Relaxed structures from a DFT study of the aqueous cleavage of the Si-C bond of Si(OH)3-CH2OH (a cluster model of a low-k film, as made or after a plasma) by HF; 3 further explicit waters

They can include metastable forms and fragments. Learned potentials proposed many of the starting structures.

The reactants' complex (1 C, 1 F, 13 H, 7 O and 1 Si atoms, singlet), relaxed in B3LYP-D4 in a continuum of water:
23
pbc="F F F"
O -0.682 0.36 -2.03
Si -0.478 -1.144 -1.414
O -1.09 -2.14 -2.57
O 1.11 -1.498 -1.203
C -1.45 -1.388 0.181
O -1.039 -0.546 1.282
F 2.506 0.253 0.271
O -1.365 2.08 0.793
O 0.926 2.151 -0.73
O 1.348 -0.576 2.147
H -0.113 1.08 -1.664
H -1.163 -3.088 -2.382
H 1.686 -0.874 -0.7
H -1.333 -2.43 0.521
H -2.528 -1.24 -0.008
H -1.22 0.413 1.084
H 1.946 -0.146 1.282
H -1.3 2.591 1.613
H -0.528 2.261 0.304
H 1.389 2.89 -1.152
H 1.621 1.556 -0.355
H 1.392 0.034 2.903
H 0.364 -0.599 1.826

The products' complex (1 C, 1 F, 13 H, 7 O and 1 Si atoms, singlet), relaxed in B3LYP-D4 in a continuum of water:
23
pbc="F F F"
O 2.353 0.075 0.52
Si 1.453 0.595 1.761
O 0.503 1.855 1.371
O 0.661 -0.627 2.483
C -0.737 -2.271 -0.34
O -1.254 -1.623 0.833
F 2.453 1.145 2.898
O 2.023 1.118 -1.882
O -1.772 0.986 0.204
O -0.663 1.136 -2.317
H 2.252 0.507 -0.38
H -0.375 1.645 0.959
H -0.041 -1.079 1.95
H -1.533 -2.411 -1.088
H -0.291 -3.243 -0.083
H -1.934 -2.18 1.244
H -2.646 1.34 0.427
H 1.046 1.142 -2.06
H 0.038 -1.613 -0.754
H -1.125 1.07 -1.448
H -1.776 0.034 0.469
H -0.952 0.357 -2.816
H 2.316 2.04 -1.948

An intermediate (1 C, 1 F, 13 H, 7 O and 1 Si atoms, singlet), relaxed in B3LYP-D4 in a continuum of water:
23
pbc="F F F"
O -0.92 -0.199 1.242
Si -0.925 -0.374 -0.438
O -0.031 1.178 -0.536
O 0.361 -1.2 -1.162
C -2.33 0.322 -1.508
O -3.362 -0.596 -1.905
F -1.791 -1.911 -0.25
O 2.118 1.403 0.647
O 2.97 -0.789 -0.45
O 1.028 0.729 2.9
H -1.366 -0.932 1.692
H 0.101 1.501 -1.439
H 0.186 -2.146 -1.283
H -2.783 1.166 -0.954
H -1.891 0.764 -2.42
H -3.212 -1.414 -1.402
H 2.049 -1.024 -0.732
H 1.84 1.208 1.603
H 1.17 1.355 0.111
H 2.597 0.574 0.309
H 3.241 -1.493 0.16
H 0.702 1.468 3.436
H 0.246 0.41 2.379

An intermediate (1 C, 1 F, 13 H, 7 O and 1 Si atoms, singlet), relaxed in B3LYP-D4 in a continuum of water:
23
pbc="F F F"
O 1.224 0.926 0.871
Si 0.136 0.036 1.789
O -1.278 0.759 0.581
O -0.641 0.816 3.037
C -0.387 -1.692 1.198
O -1.324 -1.747 0.105
F 1.311 -0.589 2.832
O 1.279 0.705 -1.85
O 0.119 -1.762 -2.189
O -0.763 2.476 -1.372
H 2.129 0.905 1.22
H -1.615 -0.061 0.129
H -1.426 1.315 2.771
H 0.528 -2.25 0.934
H -0.833 -2.223 2.056
H -0.812 -1.81 -0.741
H 0.613 -0.908 -2.126
H 2.149 0.913 -2.225
H 1.381 0.767 -0.868
H -1.081 1.438 -0.132
H 0.801 -2.45 -2.211
H -1.478 2.481 -2.028
H -0.033 1.957 -1.782
